Relaxed point defects in SnP2Zn4S3 (I-4m2)

Each is one defect in a periodic cell, named by the atoms that it adds and removes. Nearby atoms may have rearranged, and its site needn't be the most stable one. Unless it was free, the lattice is the bulk crystal's, which may come from another functional.

One S vacancy (P18S26Sn9Zn36, charge +2), relaxed in r2SCAN:
89
Lattice="11.7347 0 0 0 11.7347 0 5.8674 5.8674 13.5909" pbc="T T T"
Sn 0.002 7.818 -0.001
P 3.91 1.954 1.547
P 7.832 1.953 1.546
P 3.876 5.859 1.548
P 7.87 5.861 1.544
P 3.875 9.774 1.545
P 7.871 9.772 1.542
P 11.737 9.781 1.547
P 11.737 1.951 1.551
P 11.738 5.855 1.55
Zn 5.874 5.406 2.542
Zn 5.874 10.222 2.543
Zn 5.871 1.948 2.829
Zn 9.787 1.95 2.838
Zn 1.953 1.951 2.838
Zn 1.934 5.822 2.864
Zn 9.808 5.82 2.864
Zn 1.933 9.818 2.859
Zn 9.808 9.817 2.862
S 1.946 3.897 4.183
S 5.871 3.872 4.213
S 9.795 3.897 4.184
S 1.933 7.822 4.156
S 9.81 7.819 4.155
S 1.947 11.741 4.184
S 9.794 11.741 4.185
S 5.87 11.759 4.215
Zn 3.874 3.885 5.477
Zn 7.868 3.88 5.479
Zn 11.738 3.903 5.508
Zn 11.738 7.824 5.502
Zn 11.738 11.743 5.506
Zn 3.874 11.764 5.481
Zn 7.867 11.763 5.48
Zn 3.431 7.823 5.842
Zn 8.308 7.823 5.835
S 3.919 5.841 6.807
S 7.82 5.841 6.799
S 11.733 5.867 6.796
S 3.92 9.802 6.806
S 7.817 9.801 6.802
S 11.734 9.777 6.796
S 3.91 13.692 6.796
S 7.825 13.689 6.798
S 11.734 13.689 6.801
Zn 9.799 5.84 8.14
Zn 13.664 5.841 8.138
Zn 5.871 5.876 8.139
Zn 5.87 9.768 8.143
Zn 9.799 9.806 8.137
Zn 13.664 9.807 8.137
Zn 5.865 13.688 8.094
Zn 9.782 13.689 8.1
Zn 13.684 13.691 8.098
S 5.868 7.822 9.406
S 9.777 7.824 9.395
S 13.692 7.825 9.394
S 5.868 11.739 9.397
S 9.778 11.747 9.414
S 13.689 11.748 9.415
S 5.866 15.641 9.392
S 9.777 15.633 9.415
S 13.693 15.635 9.413
Zn 7.828 7.821 10.73
Zn 11.736 7.822 10.729
Zn 15.643 7.821 10.73
Zn 7.819 11.74 10.732
Zn 11.735 11.729 10.732
Zn 15.651 11.74 10.73
Zn 7.816 15.638 10.73
Zn 11.736 15.649 10.729
Zn 15.653 15.638 10.731
P 7.815 5.864 12.011
P 11.736 5.864 12.024
P 15.657 5.864 12.012
P 7.811 9.778 12.01
P 11.737 9.778 12.026
P 15.66 9.778 12.009
P 7.821 13.689 12.033
P 11.736 13.69 12.016
P 15.649 13.688 12.033
Sn 5.869 5.868 13.577
Sn 9.762 5.878 13.556
Sn 13.71 5.878 13.557
Sn 5.868 9.769 13.577
Sn 9.759 9.763 13.554
Sn 13.716 9.763 13.555
Sn 9.79 13.681 13.565
Sn 13.681 13.681 13.565

One S vacancy (P18S26Sn9Zn36, charge +1, atomic moments summing to 0.3 μB), loosely relaxed in r2SCAN:
89
Lattice="11.7347 0 0 0 11.7347 0 5.8674 5.8674 13.5909" pbc="T T T"
Sn 3.917 7.82 0.003
Sn 7.818 7.823 0.003
Sn 11.733 7.821 0
P 11.739 5.856 1.543
P 11.734 9.786 1.549
P 11.737 1.949 1.55
P 3.911 1.953 1.558
P 7.827 1.954 1.559
P 3.903 5.865 1.569
P 7.842 5.868 1.571
P 3.907 9.774 1.572
P 7.828 9.77 1.576
Zn 5.872 5.697 2.745
Zn 1.953 1.952 2.843
Zn 5.869 1.951 2.843
Zn 9.784 1.953 2.842
Zn 1.944 5.84 2.85
Zn 1.943 9.803 2.848
Zn 5.866 9.914 2.772
Zn 9.801 5.836 2.853
Zn 9.792 9.806 2.852
S 1.949 3.907 4.182
S 5.869 3.905 4.199
S 9.788 3.904 4.186
S 1.93 7.823 4.162
S 9.808 7.821 4.158
S 1.949 11.736 4.184
S 5.868 11.733 4.2
S 9.788 11.738 4.185
Zn 3.891 3.895 5.476
Zn 7.846 3.894 5.48
Zn 11.738 3.908 5.5
Zn 11.736 7.824 5.505
Zn 11.737 11.742 5.499
Zn 3.892 11.757 5.478
Zn 7.846 11.753 5.478
Zn 3.652 7.829 5.652
Zn 8.112 7.825 5.671
S 3.921 5.861 6.783
S 7.819 5.858 6.789
S 11.737 5.867 6.797
S 3.92 9.79 6.786
S 7.819 9.79 6.792
S 11.736 9.78 6.796
S 3.907 13.693 6.795
S 7.824 13.689 6.796
S 11.734 13.691 6.799
Zn 5.866 5.877 8.115
Zn 9.792 5.856 8.124
Zn 13.683 5.857 8.117
Zn 5.867 9.77 8.115
Zn 9.793 9.794 8.123
Zn 13.68 9.794 8.115
Zn 5.864 13.689 8.093
Zn 9.78 13.693 8.101
Zn 13.684 13.693 8.101
S 5.868 7.825 9.398
S 9.781 7.825 9.4
S 13.688 7.826 9.396
S 5.866 11.734 9.393
S 9.776 11.743 9.408
S 13.688 11.742 9.407
S 5.865 15.648 9.39
S 9.775 15.642 9.41
S 13.692 15.645 9.409
Zn 7.826 7.824 10.729
Zn 11.737 7.823 10.743
Zn 15.643 7.822 10.726
Zn 7.817 11.738 10.733
Zn 11.733 11.735 10.738
Zn 15.648 11.737 10.732
Zn 7.815 15.643 10.734
Zn 11.735 15.649 10.738
Zn 15.651 15.642 10.734
P 7.819 5.868 12.015
P 11.737 5.863 12.035
P 15.647 5.869 12.014
P 7.816 9.779 12.015
P 11.737 9.783 12.034
P 15.654 9.777 12.013
P 7.825 13.689 12.036
P 11.736 13.692 12.033
P 15.642 13.688 12.035
Sn 5.867 5.868 13.572
Sn 9.768 5.869 13.581
Sn 13.701 5.866 13.585
Sn 5.869 9.769 13.575
Sn 9.766 9.771 13.58
Sn 13.705 9.77 13.58
